Relaxed point defects in KLiSi2Ge4P6 (Pm)

Each is one defect in a periodic cell, named by the atoms that it adds and removes. Nearby atoms may have rearranged, and its site needn't be the most stable one. Unless it was free, the lattice is the bulk crystal's, which may come from another functional.

Si in place of one Li atom (Ge16K4Li3P24Si9, charge -2, atomic moments summing to 0.4 μB), relaxed in r2SCAN:
56
Lattice="8.5643 -7.2067 -0.0017 -8.5643 -7.2067 0.0017 7.1597 0 -10.47" pbc="T T T"
Si 14.086 -7.216 -9.702
Si 5.487 -10.843 -9.636
Si 5.516 -7.23 -9.592
Si 5.503 -3.607 -9.619
K 10.403 -5.434 -9.495
K 10.395 -9.074 -9.441
K 1.828 -8.998 -9.326
K 1.824 -5.426 -9.275
P 7.599 -10.796 -8.86
P -0.942 -7.21 -8.91
P 7.645 -7.238 -8.881
P 7.63 -3.628 -8.892
P 4.046 -10.847 -7.979
P 12.633 -7.235 -8.019
P 4.109 -3.625 -7.897
P 4.14 -7.227 -7.806
Ge 7.16 -12.616 -7.418
Ge 7.282 -5.444 -7.379
Ge 7.201 -1.815 -7.43
Ge 7.225 -8.989 -7.332
Ge 4.749 -12.632 -6.62
Ge 4.814 -1.794 -6.595
Ge 4.884 -8.987 -6.382
Ge 4.979 -5.51 -6.399
P 0.622 -8.989 -6.163
P 9.294 -9.031 -6.18
P 0.587 -5.424 -6.156
P 9.325 -5.387 -6.188
Si 0.505 -10.801 -4.809
Si 0.332 -7.21 -4.796
Si 9.221 -7.208 -4.833
Si 0.461 -3.609 -4.807
Li -3.928 -7.193 -4.498
Si 5.164 -7.021 -4.187
Li 4.637 -9.815 -3.962
Li 4.655 -4.368 -3.954
P -1.38 -10.85 -3.555
P -1.556 -7.214 -3.553
P 7.357 -7.168 -3.576
P -1.439 -3.564 -3.57
P 2.294 -10.754 -3.474
P 2.147 -7.202 -3.543
P 2.248 -3.64 -3.475
P -6.177 -7.208 -3.437
Ge -0.528 -12.585 -2.193
Ge -0.737 -9 -2.227
Ge -0.759 -5.412 -2.232
Ge -0.595 -1.812 -2.226
Ge 1.783 -8.956 -1.983
Ge 1.765 -5.445 -1.993
Ge 1.919 -1.836 -1.956
Ge 1.977 -12.558 -1.95
P 6.385 -9.032 -0.48
P 6.408 -5.406 -0.5
P -2.246 -9.021 -0.408
P -2.251 -5.424 -0.387

Si in place of one Ge atom (Ge15K4Li4P24Si9, charge +1, atomic moments summing to 0.5 μB), relaxed in r2SCAN:
56
Lattice="8.5643 -7.2067 -0.0017 -8.5643 -7.2067 0.0017 7.1597 0 -10.47" pbc="T T T"
Si 5.586 -10.798 -9.629
Si 5.571 -7.2 -9.612
Si 14.15 -7.225 -9.632
Si 5.571 -3.613 -9.615
K 1.9 -5.409 -9.439
K 10.462 -5.405 -9.374
K 1.901 -9.033 -9.344
K 10.463 -8.989 -9.346
P 7.713 -10.811 -8.908
P -0.851 -7.211 -8.909
P 7.7 -7.202 -8.897
P 7.699 -3.612 -8.896
P 4.18 -10.82 -7.878
P 4.166 -7.206 -7.86
P 12.744 -7.201 -7.883
P 4.166 -3.608 -7.863
Ge -1.248 -9.016 -7.416
Ge 7.318 -9.004 -7.417
Ge -1.236 -5.408 -7.422
Ge 7.312 -5.407 -7.401
Ge 4.973 -12.616 -6.549
Ge 4.959 -9.017 -6.545
Ge 4.954 -5.406 -6.529
Ge 4.956 -1.796 -6.547
P 0.713 -9.019 -6.114
P 9.278 -9.002 -6.115
P 0.727 -5.408 -6.137
P 9.287 -5.407 -6.113
Si 0.458 -10.817 -4.759
Si 0.468 -7.205 -4.772
Si 9.024 -7.203 -4.759
Si 0.467 -3.61 -4.773
Li 4.612 -10.825 -4.404
Li -3.954 -7.196 -4.401
Li 4.571 -7.214 -4.408
Li 4.57 -3.598 -4.409
P -1.453 -7.207 -3.559
P -1.452 -3.605 -3.558
P -1.467 -10.82 -3.531
P 7.099 -7.198 -3.532
P 2.244 -10.783 -3.381
P 2.228 -7.205 -3.399
P 10.809 -7.239 -3.379
P 2.227 -3.612 -3.4
Si 7.677 -5.406 -2.27
Ge -0.722 -8.997 -2.202
Ge 7.843 -9.02 -2.204
Ge -0.705 -5.407 -2.214
Ge 1.544 -12.613 -2.092
Ge 1.776 -8.975 -1.88
Ge 1.8 -5.409 -1.889
Ge 1.776 -1.844 -1.879
P -2.217 -8.999 -0.389
P 6.346 -9.021 -0.393
P -2.21 -5.408 -0.397
P 6.389 -5.408 -0.409

Si in place of one P atom (Ge16K4Li4P23Si9, charge +1), relaxed in r2SCAN:
56
Lattice="8.5643 -7.2067 -0.0017 -8.5643 -7.2067 0.0017 7.1597 0 -10.47" pbc="T T T"
Si 5.594 -10.809 -9.595
Si 5.608 -7.219 -9.585
Si 14.143 -7.216 -9.643
Si 5.596 -3.632 -9.593
K 1.917 -9.023 -9.387
K 10.487 -9.032 -9.357
K 1.917 -5.412 -9.378
K 10.491 -5.421 -9.365
P 7.733 -10.829 -8.911
P -0.844 -7.221 -8.94
P 7.748 -7.22 -8.9
P 7.737 -3.609 -8.913
P 12.747 -7.22 -7.888
P 4.199 -10.813 -7.837
P 4.225 -7.218 -7.804
P 4.204 -3.627 -7.832
Ge -1.212 -9.014 -7.432
Ge 7.4 -9.027 -7.41
Ge -1.213 -5.425 -7.433
Ge 7.408 -5.412 -7.409
Ge 4.995 -12.644 -6.558
Ge 4.998 -1.794 -6.557
Ge 5.067 -9.029 -6.519
Ge 5.074 -5.411 -6.518
P 0.739 -9.001 -6.127
P 9.366 -9.037 -6.121
P 0.737 -5.433 -6.122
P 9.372 -5.399 -6.117
Si 0.465 -10.803 -4.777
Si 0.435 -7.219 -4.755
Si 9.045 -7.219 -4.769
Si 0.457 -3.627 -4.78
Li 4.347 -7.216 -4.558
Li 4.554 -10.856 -4.428
Li -3.943 -7.228 -4.411
Li 4.579 -3.582 -4.417
Si 6.938 -7.199 -3.692
P -1.483 -10.751 -3.594
P -1.498 -3.691 -3.602
P -1.481 -7.224 -3.535
P 2.221 -10.793 -3.383
P 2.183 -7.212 -3.369
P 10.828 -7.205 -3.369
P 2.22 -3.632 -3.386
Ge 7.565 -9.02 -2.323
Ge 7.629 -5.406 -2.302
Ge -0.729 -9.009 -2.202
Ge -0.744 -5.431 -2.208
Ge 1.491 -1.827 -2.065
Ge 1.556 -12.585 -1.997
Ge 1.765 -9.005 -1.86
Ge 1.747 -5.423 -1.864
P -2.204 -9.009 -0.358
P -2.206 -5.428 -0.357
P 6.33 -5.387 -0.359
P 6.323 -9.051 -0.35

P in place of one K atom (Ge16K3Li4P25Si8, charge +2), loosely relaxed in r2SCAN:
56
Lattice="8.5643 -7.2067 -0.0017 -8.5643 -7.2067 0.0017 7.1597 0 -10.47" pbc="T T T"
P 0.387 -5.405 -9.953
Si 5.465 -10.833 -9.711
Si 14.029 -7.187 -9.713
Si 5.65 -7.2 -9.594
Si 5.649 -3.614 -9.593
K 10.553 -9.448 -9.366
K 1.988 -8.571 -9.368
K 10.483 -5.405 -9.406
P 7.61 -11.01 -8.976
P 7.828 -7.213 -8.963
P -0.954 -7.013 -8.975
P 7.827 -3.602 -8.964
P 4.143 -10.79 -7.92
P 12.706 -7.23 -7.923
P 4.329 -7.201 -7.782
P 4.331 -3.615 -7.778
Ge -1.047 -9.037 -7.472
Ge 7.518 -8.984 -7.472
Ge 7.481 -5.407 -7.439
Ge -1.334 -5.409 -7.244
Ge 5.127 -9.081 -6.59
Ge 5.126 -1.729 -6.589
Ge 4.793 -12.613 -6.548
Ge 5.177 -5.411 -6.494
P 0.856 -8.997 -6.09
P 9.424 -9.023 -6.093
P 0.742 -5.407 -6.133
P 9.409 -5.407 -6.084
Si 0.511 -10.813 -4.742
Si 0.502 -7.193 -4.739
Si 9.077 -7.209 -4.743
Si 0.502 -3.619 -4.741
Li 4.567 -7.183 -4.478
Li 4.558 -3.622 -4.497
Li 4.618 -10.838 -4.305
Li -3.945 -7.18 -4.305
P -1.488 -10.739 -3.647
P 7.078 -7.285 -3.648
P -1.424 -7.175 -3.541
P -1.424 -3.638 -3.542
P 2.266 -7.233 -3.367
P 2.265 -3.583 -3.369
P 2.212 -10.81 -3.223
P -6.352 -7.211 -3.219
Ge 7.557 -5.408 -2.359
Ge -0.736 -8.988 -2.223
Ge 7.832 -9.034 -2.223
Ge -0.65 -5.405 -2.168
Ge 1.389 -12.613 -1.952
Ge 1.865 -5.408 -1.881
Ge 1.735 -8.953 -1.789
Ge 1.74 -1.864 -1.79
P 6.199 -5.407 -0.477
P -2.215 -8.972 -0.397
P 6.351 -9.049 -0.397
P -2.17 -5.407 -0.354

P in place of one K atom (Ge16K3Li4P25Si8, charge -2), loosely relaxed in r2SCAN:
56
Lattice="8.5643 -7.2067 -0.0017 -8.5643 -7.2067 0.0017 7.1597 0 -10.47" pbc="T T T"
K 10.482 -10.351 -9.905
K 1.922 -7.658 -9.909
Si 5.55 -7.241 -9.575
Si 5.551 -3.575 -9.577
Si 5.446 -10.816 -9.546
Si 14.011 -7.207 -9.548
K 10.412 -5.408 -9.324
P 7.575 -10.84 -8.866
P -0.988 -7.185 -8.863
P 7.685 -7.227 -8.894
P 7.686 -3.588 -8.895
P 4.066 -10.797 -7.775
P 4.166 -7.195 -7.815
P 12.634 -7.222 -7.775
P 4.166 -3.622 -7.817
Ge -1.303 -9 -7.392
Ge 7.263 -9.024 -7.395
Ge 7.284 -5.407 -7.422
Ge -1.345 -5.408 -7.349
Ge 4.914 -9.016 -6.468
Ge 4.964 -5.407 -6.502
Ge 4.914 -1.801 -6.47
Ge 4.856 -12.612 -6.399
P 0.678 -9.023 -6.127
P 9.243 -8.999 -6.128
P 0.688 -5.406 -6.15
P 9.208 -5.407 -6.08
Si 0.497 -7.212 -4.783
Si 0.498 -3.602 -4.78
Si 0.385 -10.805 -4.737
Si 8.951 -7.216 -4.738
Li 4.585 -7.279 -4.444
Li 4.585 -3.536 -4.445
Li 4.634 -11.184 -3.572
Li -3.932 -6.83 -3.564
P -1.553 -10.764 -3.538
P 7.012 -7.256 -3.541
P -1.383 -7.173 -3.527
P -1.382 -3.641 -3.526
P 2.28 -7.247 -3.447
P 2.282 -3.566 -3.445
P 2.105 -10.85 -3.323
P 10.668 -7.171 -3.322
Ge -0.736 -8.996 -2.181
Ge 7.828 -9.024 -2.183
Ge -0.494 -5.408 -2.225
Ge 7.693 -5.406 -2.219
Ge 1.98 -5.406 -1.958
Ge 1.771 -8.973 -1.887
Ge 1.769 -1.842 -1.884
Ge 1.589 -12.612 -1.761
P -3.913 -5.401 -1.36
P -2.043 -5.407 -0.456
P -2.263 -9.015 -0.365
P 6.302 -9.008 -0.368
P 6.24 -5.408 -0.343

P in place of one K atom (Ge16K3Li4P25Si8, charge +1, atomic moments summing to 0.5 μB), loosely relaxed in r2SCAN:
56
Lattice="8.5643 -7.2067 -0.0017 -8.5643 -7.2067 0.0017 7.1597 0 -10.47" pbc="T T T"
P 8.942 -12.612 -10.022
Si 5.521 -10.825 -9.693
Si 14.086 -7.197 -9.695
Si 5.63 -7.196 -9.584
Si 5.63 -3.618 -9.583
K 10.537 -9.408 -9.353
K 1.973 -8.613 -9.352
K 10.483 -5.405 -9.38
P 7.677 -10.948 -9.009
P -0.886 -7.074 -9.008
P 7.793 -7.209 -8.925
P 7.793 -3.603 -8.923
P 4.182 -10.797 -7.908
P 12.745 -7.223 -7.912
P 4.29 -7.192 -7.782
P 4.288 -3.622 -7.782
Ge -1.118 -9.032 -7.442
Ge 7.449 -8.986 -7.444
Ge 7.44 -5.407 -7.415
Ge -1.262 -5.408 -7.333
Ge 4.895 -12.614 -6.56
Ge 5.083 -9.056 -6.553
Ge 5.079 -1.756 -6.554
Ge 5.129 -5.407 -6.482
P 0.814 -8.999 -6.1
P 9.381 -9.02 -6.101
P 0.759 -5.407 -6.131
P 9.383 -5.407 -6.083
Si 0.502 -10.803 -4.749
Si 0.494 -7.194 -4.747
Si 9.067 -7.217 -4.749
Si 0.495 -3.62 -4.748
Li 4.557 -7.2 -4.464
Li 4.553 -3.608 -4.474
Li 4.625 -10.827 -4.349
Li -3.939 -7.193 -4.347
P -1.486 -10.743 -3.633
P 7.079 -7.279 -3.634
P -1.426 -7.176 -3.535
P -1.426 -3.637 -3.537
P 2.252 -7.222 -3.371
P 2.253 -3.595 -3.372
P 2.227 -10.799 -3.272
P 2.226 -0.015 -3.268
Ge 7.607 -5.407 -2.349
Ge -0.729 -8.988 -2.215
Ge 7.836 -9.033 -2.215
Ge -0.662 -5.406 -2.159
Ge 1.456 -12.612 -1.985
Ge 1.851 -5.408 -1.874
Ge 1.754 -8.961 -1.81
Ge 1.754 -1.858 -1.811
P 6.249 -5.408 -0.456
P -2.209 -8.977 -0.387
P 6.354 -9.044 -0.389
P -2.187 -5.407 -0.351

P in place of one K atom (Ge16K3Li4P25Si8, charge -1, atomic moments summing to 0.5 μB), loosely relaxed in r2SCAN:
56
Lattice="8.5643 -7.2067 -0.0017 -8.5643 -7.2067 0.0017 7.1597 0 -10.47" pbc="T T T"
K 10.495 -10.249 -9.88
K 1.931 -7.755 -9.888
Si 5.45 -10.815 -9.517
Si 5.513 -7.255 -9.539
Si 14.016 -7.207 -9.519
Si 5.514 -3.56 -9.538
K 10.407 -5.406 -9.316
P 7.582 -10.837 -8.855
P -0.98 -7.184 -8.854
P 7.663 -7.217 -8.899
P 7.664 -3.596 -8.898
P 4.057 -10.793 -7.755
P 4.13 -7.194 -7.781
P 12.621 -7.231 -7.759
P 4.13 -3.623 -7.781
Ge -1.292 -9.005 -7.388
Ge 7.272 -9.015 -7.39
Ge 7.281 -5.407 -7.412
Ge -1.336 -5.407 -7.343
Ge 4.927 -9.01 -6.457
Ge 4.964 -5.409 -6.485
Ge 4.926 -1.805 -6.457
Ge 4.868 -12.616 -6.418
P 0.695 -9.027 -6.128
P 9.26 -8.995 -6.131
P 0.691 -5.408 -6.145
P 9.225 -5.408 -6.089
Si 0.471 -7.213 -4.788
Si 0.474 -3.602 -4.789
Si 0.399 -10.809 -4.746
Si 8.963 -7.214 -4.749
Li 4.598 -7.257 -4.39
Li 4.598 -3.557 -4.391
Li 4.645 -11.134 -3.762
Li -3.92 -6.877 -3.752
P -1.497 -10.803 -3.483
P -1.407 -7.202 -3.524
P 7.068 -7.221 -3.484
P -1.406 -3.612 -3.527
P 2.167 -10.798 -3.383
P 2.243 -7.221 -3.437
P 10.731 -7.223 -3.385
P 2.244 -3.594 -3.435
Ge -0.731 -9 -2.154
Ge 7.833 -9.024 -2.154
Ge -0.597 -5.406 -2.222
Ge 7.765 -5.408 -2.126
Ge 1.744 -12.615 -1.906
Ge 1.775 -8.961 -1.893
Ge 1.902 -5.408 -1.926
Ge 1.774 -1.853 -1.893
P -3.979 -5.398 -1.548
P -2.129 -5.407 -0.402
P -2.268 -9.024 -0.347
P 6.296 -8.998 -0.347
P 6.255 -5.408 -0.314

P in place of one Li atom (Ge16K4Li3P25Si8, charge +2), loosely relaxed in r2SCAN:
56
Lattice="8.5643 -7.2067 -0.0017 -8.5643 -7.2067 0.0017 7.1597 0 -10.47" pbc="T T T"
Si 5.593 -7.206 -9.743
Si 5.494 -10.771 -9.555
Si 14.075 -7.209 -9.59
Si 5.494 -3.643 -9.554
K 1.786 -9.094 -9.409
K 10.379 -8.971 -9.368
K 10.379 -5.444 -9.369
K 1.786 -5.321 -9.409
P -0.922 -7.207 -8.913
P 7.59 -10.734 -8.797
P 7.619 -7.207 -8.798
P 7.59 -3.679 -8.797
P 4.015 -7.208 -8.159
P 4.03 -10.819 -7.774
P 12.668 -7.207 -7.829
P 4.029 -3.594 -7.773
Ge -1.308 -9.011 -7.419
Ge -1.308 -5.402 -7.419
Ge 7.254 -8.958 -7.28
Ge 7.255 -5.456 -7.28
Ge 4.774 -8.826 -6.687
Ge 4.775 -5.587 -6.688
Ge 4.929 -12.634 -6.497
Ge 4.929 -1.779 -6.497
P 0.685 -9.036 -6.204
P 0.685 -5.377 -6.204
P 9.254 -8.966 -6.087
P 9.255 -5.448 -6.087
Si 0.399 -7.206 -4.94
Si 0.497 -10.82 -4.798
Si 0.497 -3.594 -4.796
P 4.218 -7.206 -4.749
Si 9.097 -7.207 -4.646
Li -3.91 -7.2 -4.298
Li 4.714 -11.152 -4.211
Li 4.717 -3.25 -4.206
P 2.255 -7.208 -3.693
P 2.312 -10.851 -3.507
P -1.364 -10.805 -3.529
P -1.367 -7.207 -3.537
P -1.364 -3.609 -3.528
P 2.313 -3.561 -3.507
P 7.198 -7.207 -3.447
P -6.243 -7.206 -3.314
Ge -0.547 -9.013 -2.238
Ge -0.548 -5.401 -2.238
Ge -0.651 -12.59 -2.143
Ge -0.652 -1.823 -2.142
Ge 2.039 -9.021 -2.037
Ge 2.039 -5.393 -2.04
Ge 1.871 -12.554 -1.882
Ge 1.871 -1.859 -1.882
P -2.141 -9.013 -0.467
P -2.142 -5.4 -0.468
P 6.332 -9.036 -0.353
P 6.335 -5.38 -0.352

P in place of one Li atom (Ge16K4Li3P25Si8, charge -2), loosely relaxed in r2SCAN:
56
Lattice="8.5643 -7.2067 -0.0017 -8.5643 -7.2067 0.0017 7.1597 0 -10.47" pbc="T T T"
Si 5.585 -10.836 -9.674
Si 14.155 -7.208 -9.731
Si 5.584 -3.578 -9.674
Si 5.556 -7.207 -9.602
K 1.903 -8.993 -9.351
K 10.478 -9.009 -9.447
K 1.904 -5.423 -9.351
K 10.478 -5.405 -9.449
P -0.862 -7.207 -8.951
P 7.711 -10.822 -8.937
P 7.705 -7.207 -8.927
P 7.71 -3.593 -8.937
P 4.174 -10.841 -7.957
P 12.741 -7.207 -8.017
P 4.173 -3.573 -7.958
P 4.196 -7.207 -7.809
Ge -1.291 -8.997 -7.451
Ge -1.292 -5.417 -7.451
Ge 7.31 -9.015 -7.433
Ge 7.309 -5.399 -7.432
Ge 4.885 -12.641 -6.586
Ge 4.886 -1.773 -6.587
Ge 4.939 -9.078 -6.503
Ge 4.938 -5.334 -6.502
P 0.681 -8.989 -6.15
P 9.321 -9.03 -6.187
P 0.68 -5.424 -6.151
P 9.32 -5.384 -6.186
Si 0.478 -10.804 -4.8
Si 0.426 -7.206 -4.778
Si 9.173 -7.207 -4.82
Si 0.478 -3.609 -4.8
Li -3.922 -7.206 -4.465
Li 4.537 -9.615 -3.962
Li 4.534 -4.792 -3.963
P 4.134 -7.204 -3.652
P 7.244 -7.207 -3.68
P -1.467 -10.857 -3.622
P -1.497 -7.207 -3.569
P -1.467 -3.555 -3.622
P 2.238 -10.758 -3.43
P -6.204 -7.207 -3.439
P 2.237 -3.654 -3.429
P 2.102 -7.206 -3.23
Ge 7.947 -8.984 -2.306
Ge 7.947 -5.429 -2.306
Ge -0.79 -9.05 -2.246
Ge -0.79 -5.363 -2.246
Ge 1.895 -12.597 -1.95
Ge 1.894 -1.816 -1.949
Ge 1.667 -9.068 -1.837
Ge 1.666 -5.345 -1.838
P 6.418 -9.006 -0.511
P 6.42 -5.408 -0.51
P -2.244 -9.011 -0.391
P -2.243 -5.402 -0.391

P in place of one Li atom (Ge16K4Li3P25Si8, charge +1, atomic moments summing to 0.5 μB), relaxed in r2SCAN:
56
Lattice="8.5643 -7.2067 -0.0017 -8.5643 -7.2067 0.0017 7.1597 0 -10.47" pbc="T T T"
Si 5.574 -7.207 -9.662
Si 5.526 -10.79 -9.591
Si 14.109 -7.207 -9.629
Si 5.526 -3.625 -9.589
K 1.835 -9.059 -9.401
K 10.394 -8.97 -9.351
K 1.836 -5.356 -9.4
K 10.394 -5.444 -9.351
P -0.894 -7.207 -8.924
P 7.622 -10.747 -8.823
P 7.624 -7.207 -8.774
P 7.621 -3.666 -8.822
P 4.066 -7.208 -7.997
P 12.704 -7.207 -7.871
P 4.075 -10.84 -7.845
P 4.074 -3.574 -7.843
Ge -1.289 -9.008 -7.43
Ge -1.288 -5.405 -7.431
Ge 7.244 -8.987 -7.276
Ge 7.244 -5.428 -7.275
Ge 4.777 -8.93 -6.558
Ge 4.777 -5.486 -6.561
Ge 4.935 -12.63 -6.534
Ge 4.935 -1.783 -6.533
P 0.692 -9.025 -6.185
P 0.692 -5.388 -6.185
P 9.269 -8.989 -6.105
P 9.269 -5.425 -6.104
Si 0.388 -7.206 -4.905
Si 0.496 -10.813 -4.787
Si 0.495 -3.6 -4.786
P 4.125 -7.201 -4.653
Si 9.111 -7.207 -4.695
Li -3.916 -7.204 -4.363
Li 4.688 -10.955 -4.325
Li 4.688 -3.454 -4.322
P 2.206 -7.204 -3.595
P -1.383 -10.809 -3.537
P 2.298 -10.837 -3.476
P -1.403 -7.207 -3.532
P 7.202 -7.207 -3.518
P -1.384 -3.604 -3.537
P 2.298 -3.576 -3.475
P -6.235 -7.207 -3.36
Ge -0.603 -9.014 -2.223
Ge -0.604 -5.399 -2.223
Ge 7.917 -5.405 -2.187
Ge -0.647 -1.802 -2.185
Ge 1.959 -9.033 -1.983
Ge 1.957 -5.379 -1.981
Ge 1.87 -12.584 -1.898
Ge 1.869 -1.83 -1.898
P -2.163 -9 -0.431
P 6.358 -9.024 -0.391
P -2.164 -5.413 -0.431
P 6.359 -5.39 -0.391

P in place of one Li atom (Ge16K4Li3P25Si8, charge -1, atomic moments summing to 0.5 μB), loosely relaxed in r2SCAN:
56
Lattice="8.5643 -7.2067 -0.0017 -8.5643 -7.2067 0.0017 7.1597 0 -10.47" pbc="T T T"
Si 5.577 -10.824 -9.657
Si 14.146 -7.207 -9.698
Si 5.576 -3.59 -9.656
Si 5.565 -7.207 -9.629
K 1.889 -9.002 -9.358
K 10.475 -9.02 -9.418
K 1.889 -5.412 -9.358
K 10.475 -5.395 -9.419
P 7.703 -10.817 -8.93
P -0.865 -7.207 -8.942
P 7.705 -7.207 -8.935
P 7.702 -3.596 -8.93
P 12.723 -7.207 -7.987
P 4.168 -10.829 -7.921
P 4.184 -7.207 -7.861
P 4.168 -3.586 -7.92
Ge -1.287 -9 -7.444
Ge 7.323 -9.01 -7.436
Ge -1.286 -5.414 -7.444
Ge 7.323 -5.404 -7.436
Ge 4.902 -12.642 -6.569
Ge 4.901 -1.772 -6.568
Ge 4.954 -9.036 -6.55
Ge 4.954 -5.378 -6.549
P 0.7 -8.999 -6.162
P 9.322 -9.024 -6.18
P 0.701 -5.414 -6.163
P 9.322 -5.39 -6.18
Si 0.476 -10.807 -4.806
Si 0.407 -7.206 -4.825
Si 9.146 -7.207 -4.814
Si 0.476 -3.606 -4.806
Li -3.926 -7.206 -4.449
Li 4.562 -9.652 -3.983
Li 4.561 -4.755 -3.982
P 4.136 -7.203 -3.705
P -1.455 -10.854 -3.612
P -1.481 -7.206 -3.574
P 7.237 -7.206 -3.636
P -1.457 -3.559 -3.613
P 2.249 -10.767 -3.453
P 10.908 -7.206 -3.455
P 2.248 -3.646 -3.452
P 2.031 -7.206 -3.249
Ge 7.946 -8.995 -2.277
Ge 7.947 -5.419 -2.277
Ge -0.79 -9.046 -2.249
Ge -0.791 -5.366 -2.249
Ge 1.898 -12.599 -1.96
Ge 1.897 -1.814 -1.96
Ge 1.678 -9.095 -1.848
Ge 1.676 -5.318 -1.847
P 6.409 -9.009 -0.48
P 6.41 -5.406 -0.48
P -2.243 -9.014 -0.401
P -2.244 -5.401 -0.4

P in place of one Ge atom (Ge15K4Li4P25Si8, charge -1), relaxed in r2SCAN:
56
Lattice="8.5643 -7.2067 -0.0017 -8.5643 -7.2067 0.0017 7.1597 0 -10.47" pbc="T T T"
Si 5.571 -10.815 -9.613
Si 5.539 -7.16 -9.579
Si 14.131 -7.2 -9.63
Si 5.702 -3.59 -9.622
K 1.88 -9.018 -9.368
K 10.422 -8.979 -9.358
K 1.897 -5.379 -9.391
K 10.383 -5.399 -9.269
P 7.787 -3.57 -9.03
P 7.698 -10.836 -8.92
P -0.864 -7.172 -8.929
P 7.617 -7.116 -8.723
P 4.159 -10.822 -7.866
P 12.741 -7.212 -7.865
P 4.226 -3.581 -7.922
P 4.107 -7.216 -7.845
Ge 7.354 -1.862 -7.556
Ge 7.292 -9.038 -7.411
Ge -1.25 -5.408 -7.434
P 7.077 -6.211 -6.79
Ge 5.043 -1.812 -6.582
Ge 4.971 -12.614 -6.545
Ge 4.954 -9.019 -6.533
Ge 4.86 -5.387 -6.529
P 0.686 -9.005 -6.158
P 9.022 -5.428 -6.167
P 9.257 -9.014 -6.115
P 0.707 -5.4 -6.133
Si 0.366 -10.798 -4.821
Si 0.462 -7.212 -4.798
Si 9.024 -7.206 -4.752
Si 0.476 -3.606 -4.758
Li 4.599 -10.818 -4.408
Li -3.963 -7.239 -4.442
Li 4.651 -7.213 -4.393
Li 4.576 -3.577 -4.432
P -1.44 -7.202 -3.551
P -1.485 -10.811 -3.517
P 2.186 -10.842 -3.511
P 7.145 -7.223 -3.476
P -1.421 -3.598 -3.51
P 2.241 -7.22 -3.449
P 10.818 -7.215 -3.434
P 2.247 -3.623 -3.396
Ge -0.698 -9.003 -2.213
Ge -0.679 -5.418 -2.194
Ge 7.884 -5.401 -2.183
Ge -0.665 -1.805 -2.143
Ge 1.826 -9.045 -1.972
Ge 1.847 -12.601 -1.943
Ge 1.84 -5.442 -1.894
Ge 1.86 -1.806 -1.894
P -2.172 -8.98 -0.362
P 6.34 -9.007 -0.384
P -2.191 -5.372 -0.384
P 6.339 -5.392 -0.398

P in place of one Si atom (Ge16K4Li4P25Si7, charge -1), loosely relaxed in r2SCAN:
56
Lattice="8.5643 -7.2067 -0.0017 -8.5643 -7.2067 0.0017 7.1597 0 -10.47" pbc="T T T"
P 5.762 -7.214 -9.921
Si 5.562 -10.878 -9.613
Si 14.176 -7.199 -9.632
Si 5.542 -3.534 -9.63
K 10.471 -9.024 -9.363
K 10.465 -5.397 -9.354
K 1.881 -9.024 -9.348
K 1.879 -5.394 -9.347
P 7.681 -10.832 -8.877
P 7.782 -7.226 -8.855
P 7.667 -3.582 -8.895
P -0.847 -7.202 -8.835
P 4.326 -7.211 -8.198
P 4.165 -10.834 -7.858
P 12.745 -7.204 -7.876
P 4.16 -3.579 -7.862
Ge -1.263 -9.005 -7.375
Ge 7.306 -9.005 -7.418
Ge -1.258 -5.409 -7.363
Ge 7.301 -5.417 -7.445
Ge 4.925 -8.929 -6.667
Ge 4.925 -5.484 -6.676
Ge 4.943 -12.626 -6.513
Ge 4.941 -1.787 -6.519
P 0.696 -8.992 -6.083
P 9.276 -9.021 -6.123
P 0.703 -5.418 -6.077
P 9.262 -5.397 -6.135
Si 0.466 -10.816 -4.756
Si 9.02 -7.207 -4.784
Si 0.427 -7.205 -4.703
Si 0.473 -3.599 -4.744
Li 4.539 -7.205 -4.492
Li 4.578 -10.804 -4.421
Li -3.977 -7.211 -4.381
Li 4.571 -3.616 -4.431
P -1.459 -10.829 -3.562
P 7.097 -7.203 -3.564
P -1.458 -3.579 -3.563
P -1.484 -7.206 -3.461
P 2.225 -10.807 -3.384
P 2.199 -7.203 -3.351
P 10.785 -7.207 -3.419
P 2.226 -3.611 -3.366
Ge -0.754 -9.057 -2.167
Ge 7.836 -8.991 -2.211
Ge -0.774 -5.351 -2.158
Ge 7.841 -5.415 -2.211
Ge 1.792 -12.626 -1.897
Ge 1.762 -9.018 -1.861
Ge 1.787 -1.783 -1.891
Ge 1.747 -5.399 -1.846
P -2.255 -9.186 -0.37
P 6.352 -8.959 -0.378
P 6.358 -5.437 -0.376
P -2.315 -5.19 -0.4

P in place of one Si atom (Ge16K4Li4P25Si7, charge -3), loosely relaxed in r2SCAN:
56
Lattice="8.5643 -7.2067 -0.0017 -8.5643 -7.2067 0.0017 7.1597 0 -10.47" pbc="T T T"
P 6.483 -7.224 -10.417
Si 14.174 -7.205 -9.686
Si 5.594 -3.601 -9.655
Si 5.599 -10.822 -9.648
K 10.45 -9.012 -9.354
K 1.945 -8.985 -9.346
K 1.953 -5.445 -9.348
K 10.446 -5.406 -9.345
P 7.695 -10.819 -8.873
P -0.847 -7.206 -8.88
P 7.691 -3.6 -8.875
P 7.804 -7.214 -8.727
P 4.17 -10.833 -7.896
P 12.767 -7.208 -7.924
P 4.169 -3.59 -7.898
P 4.099 -7.217 -7.823
Ge 7.186 -9.06 -7.384
Ge -1.288 -9.005 -7.442
Ge -1.286 -5.413 -7.439
Ge 7.179 -5.357 -7.387
Ge 4.935 -12.624 -6.564
Ge 4.935 -1.798 -6.567
Ge 4.807 -9.004 -6.528
Ge 4.803 -5.422 -6.533
P 9.222 -9.012 -6.154
P 9.214 -5.411 -6.155
P 0.665 -9.015 -6.128
P 0.668 -5.407 -6.125
Si 0.445 -10.833 -4.793
Si 0.445 -7.212 -4.772
Si 9.017 -7.212 -4.802
Si 0.451 -3.589 -4.789
Li 4.591 -10.776 -4.487
Li 4.481 -7.209 -4.516
Li 4.592 -3.65 -4.492
Li -3.966 -7.212 -4.443
P -1.468 -10.837 -3.577
P 7.099 -7.211 -3.563
P -1.465 -3.585 -3.576
P -1.452 -7.213 -3.528
P 2.228 -10.829 -3.444
P 2.199 -7.215 -3.386
P 10.785 -7.211 -3.431
P 2.232 -3.595 -3.435
Ge -0.719 -9.057 -2.2
Ge 7.839 -9.008 -2.22
Ge -0.715 -5.367 -2.204
Ge 7.841 -5.412 -2.224
Ge 1.804 -12.618 -1.922
Ge 1.773 -9.044 -1.905
Ge 1.774 -5.385 -1.904
Ge 1.802 -1.801 -1.917
P 6.374 -9.015 -0.374
P 6.375 -5.399 -0.376
P -2.056 -8.944 -0.26
P -2.05 -5.479 -0.265
